Relaxed structures from a DFT study of Cl substituting for Si at the Σ11 (113)[1-10] symmetric tilt grain boundary in fluorite CoSi2

They can include metastable forms and reference structures, such as a clean host or a free molecule. Learned potentials proposed many of the starting structures, and made any amorphous part.

A bicrystal and its third vector (ClCo60Si119), relaxed in r2SCAN:
180
Lattice="9.3966 6.233 0.0036 -5.638 6.233 -0.0059 0.0153 -0.0092 24.2223" pbc="T T T"
Si -1.755 3.026 0.03
Si 1.755 2.995 0.037
Si 3.635 9.229 0.037
Si 0.132 9.26 0.032
Si -3.772 4.718 1.1
Si 3.747 4.718 1.103
Si 0.014 4.782 1.13
Si 1.894 11.016 1.127
Si -1.887 6.441 1.379
Si 5.631 6.443 1.382
Si 0.01 0.152 1.484
Si 1.892 6.385 1.483
Co -1.872 4.107 2.024
Co 5.648 4.111 2.033
Co 1.873 4.044 2.054
Co 3.751 10.277 2.053
Si 1.882 1.767 2.292
Si 0 8.033 2.281
Si 3.765 7.999 2.291
Si 7.517 8.032 2.286
Si -0.012 3.492 3.285
Si 3.772 3.495 3.278
Si 1.871 9.725 3.285
Si 5.65 9.722 3.277
Co -1.873 7.446 3.448
Co -0.003 1.214 3.479
Co 1.879 7.447 3.476
Co 5.646 7.442 3.454
Si -1.882 5.202 4.044
Si 1.876 5.195 4.049
Si 3.759 11.429 4.045
Si 5.641 5.201 4.059
Si -3.752 6.88 4.719
Si -0.001 6.895 4.741
Si 3.768 6.884 4.729
Si 7.513 6.893 4.753
Co -3.759 4.629 5.246
Co -0.007 4.638 5.252
Co 3.759 4.635 5.256
Co 1.885 10.87 5.253
Si -0.008 2.333 5.545
Si -1.874 8.561 5.537
Si 1.879 8.565 5.545
Si 5.642 8.557 5.551
Si -1.883 4.067 6.442
Si 1.875 4.054 6.425
Si 5.641 4.065 6.442
Si 3.763 10.293 6.437
Co 1.876 1.746 6.722
Co 3.756 7.983 6.736
Co 0.005 8.002 6.757
Co 7.519 8.005 6.774
Si -3.768 5.734 7.243
Si 0.003 5.744 7.24
Si 7.535 5.747 7.249
Si 3.745 5.739 7.258
Si -1.881 7.418 7.901
Si 0.006 1.192 7.953
Si 1.881 7.432 7.965
Si 5.631 7.438 7.963
Co -1.879 5.2 8.504
Co 1.854 5.174 8.497
Co 5.649 5.204 8.483
Co 3.765 11.418 8.524
Si -1.875 2.906 8.745
Si 1.873 2.854 8.677
Si -0.001 9.142 8.748
Si 3.757 9.102 8.681
Si 3.817 4.568 9.629
Si -3.677 4.621 9.704
Si -0.072 4.6 9.677
Si 1.801 10.877 9.684
Co -1.89 8.427 9.903
Co 0.024 2.314 10.007
Co 1.897 8.604 10.005
Co 5.622 8.559 10.008
Si 0.002 0.068 10.522
Si 1.836 6.309 10.466
Si -1.855 6.134 10.635
Si 5.641 6.195 10.571
Co 1.856 3.991 10.728
Co 3.753 10.264 10.784
Si 3.758 7.855 10.934
Si 1.926 1.578 10.984
Si -0.003 7.9 10.971
Si 7.513 7.946 10.966
Co 3.649 5.795 11.839
Co 0.099 5.541 12.02
Co 7.582 5.673 12.049
Si 0.119 3.21 12.137
Co -3.825 5.564 12.055
Si 5.504 9.449 12.138
Si 2.006 9.501 12.138
Cl 3.965 3.74 12.634
Si 0.055 7.628 13.212
Si 3.779 7.686 13.236
Si 7.55 7.785 13.207
Si 1.883 1.392 13.257
Si -1.844 5.954 13.421
Si 1.914 6.086 13.591
Si 5.713 6.129 13.583
Si 3.75 12.309 13.586
Co 1.914 8.433 14.148
Co 0.025 2.166 14.172
Co 5.657 8.413 14.157
Co -1.851 8.168 14.262
Si 0.029 4.443 14.393
Si -3.744 4.464 14.393
Si 1.896 10.695 14.408
Si 3.795 4.233 14.781
Si -1.859 2.746 15.402
Si 1.884 2.696 15.424
Si 0.061 8.937 15.411
Si 3.786 8.98 15.409
Co -1.854 5.026 15.556
Co 1.918 5.004 15.597
Co 5.659 5.026 15.593
Co 3.779 11.26 15.603
Si 0.024 1.034 16.181
Si 1.918 7.264 16.157
Si 5.667 7.277 16.171
Si -1.848 7.227 16.254
Si -3.733 5.561 16.869
Si 0.031 5.568 16.851
Si 3.789 5.606 16.935
Si 7.538 5.587 16.868
Co 1.905 1.588 17.403
Co 0.041 7.824 17.386
Co 3.788 7.841 17.385
Co 7.542 7.841 17.38
Si -1.854 3.912 17.67
Si 1.909 3.892 17.696
Si 5.674 3.899 17.694
Si 3.791 10.141 17.681
Si 0.022 2.174 18.567
Si -1.845 8.397 18.585
Si 1.914 8.406 18.567
Si 5.666 8.402 18.576
Co -3.727 4.466 18.895
Co 0.028 4.481 18.858
Co 3.791 4.462 18.908
Co 1.912 10.716 18.861
Si -3.736 6.72 19.388
Si 0.042 6.723 19.384
Si 3.784 6.727 19.386
Si 7.553 6.726 19.377
Si -1.843 5.036 20.088
Si 1.903 5.035 20.09
Si 5.676 5.037 20.094
Si 3.785 11.269 20.09
Co 0.027 1.051 20.641
Co -1.846 7.27 20.643
Co 1.914 7.282 20.64
Co 5.672 7.273 20.638
Si 0.023 3.368 20.808
Si 1.908 9.6 20.808
Si 3.797 3.328 20.883
Si 5.675 9.564 20.875
Si 1.98 1.604 21.818
Si 3.863 7.838 21.818
Si -0.046 7.859 21.829
Si 7.468 7.861 21.835
Co -1.823 3.94 22.145
Co 1.881 3.889 22.135
Co 3.761 10.121 22.136
Co 5.697 3.94 22.15
Si 1.937 6.166 22.627
Si 3.813 12.4 22.625
Si -1.858 6.308 22.745
Si 5.659 6.308 22.743
Co 0.028 2.21 22.905
Co 1.909 8.441 22.905
Si -3.734 4.509 23.089
Si 3.785 4.509 23.095
Si 0.03 4.672 23.088
Si 1.911 10.907 23.085
Co -3.801 6.807 24.142
Co 3.719 6.808 24.151
Co 0.095 6.866 24.19
Co 7.608 6.867 24.191

A bicrystal and its third vector (ClCo30Si59), relaxed in r2SCAN:
90
Lattice="7.5173 0 0.0107 1.8793 6.233 -0.0008 0.0345 -0.0135 24.2812" pbc="T T T"
Si 1.758 2.989 0.044
Si 5.769 3.02 0.042
Si 3.746 4.712 1.11
Si 7.531 4.777 1.141
Si 3.751 0.203 1.393
Si 7.53 0.146 1.495
Co 5.646 4.102 2.037
Co 1.872 4.039 2.06
Si 1.883 1.762 2.299
Si 5.637 1.794 2.294
Si 3.771 3.489 3.288
Si 7.508 3.487 3.297
Co 3.765 1.208 3.462
Co 7.515 1.209 3.489
Si 1.877 5.192 4.054
Si 5.636 5.197 4.058
Si 1.886 0.646 4.736
Si 5.635 0.657 4.759
Co 3.756 4.63 5.263
Co 7.516 4.634 5.261
Si 3.764 2.324 5.554
Si 7.514 2.33 5.555
Si 1.876 4.052 6.436
Si 5.637 4.062 6.45
Co 1.875 1.743 6.739
Co 5.647 1.769 6.776
Si 7.528 5.744 7.249
Si 3.745 5.728 7.267
Si 3.756 1.187 7.926
Si 7.52 1.19 7.978
Co 1.857 5.172 8.516
Co 5.65 5.202 8.494
Si 1.861 2.855 8.69
Si 5.646 2.907 8.767
Si 3.819 4.571 9.647
Si 7.436 4.61 9.697
Co 3.753 2.227 9.915
Co 7.528 2.335 10.031
Si 7.49 0.076 10.503
Si 5.653 6.166 10.61
Co 1.845 3.999 10.745
Si 1.921 1.622 10.973
Si 5.627 1.649 10.993
Co 3.639 5.745 11.859
Co 7.616 5.551 12.087
Si 7.65 3.217 12.172
Cl 4.03 3.718 12.661
Si 5.73 1.416 13.244
Si 1.919 1.38 13.278
Si 1.929 6.06 13.624
Si 5.759 6.053 13.581
Co 7.576 2.16 14.204
Co 3.818 2.019 14.293
Si 7.585 4.42 14.457
Si 3.836 4.273 14.833
Si 1.915 2.696 15.466
Si 5.737 2.697 15.475
Co 5.714 5.009 15.645
Co 1.951 5 15.652
Si 7.59 1.014 16.229
Si 3.835 0.997 16.276
Si 7.591 5.561 16.93
Si 3.829 5.585 17
Co 5.717 1.582 17.446
Co 1.948 1.589 17.451
Si 1.949 3.883 17.752
Si 5.716 3.885 17.754
Si 3.834 2.151 18.645
Si 7.589 2.156 18.636
Co 7.592 4.464 18.931
Co 3.834 4.447 18.97
Si 5.717 0.475 19.446
Si 1.944 0.477 19.453
Si 1.948 5.018 20.157
Si 5.719 5.021 20.159
Co 3.831 1.023 20.707
Co 7.589 1.034 20.71
Si 3.835 3.312 20.944
Si 7.586 3.351 20.879
Si 2.023 1.589 21.884
Si 5.63 1.61 21.897
Co 1.922 3.874 22.203
Co 5.736 3.924 22.215
Si 1.976 6.15 22.691
Si 3.819 0.059 22.81
Co 7.586 2.192 22.974
Si 3.825 4.493 23.159
Si 7.588 4.655 23.157
Co 1.88 0.56 24.215
Co 5.773 0.616 24.255
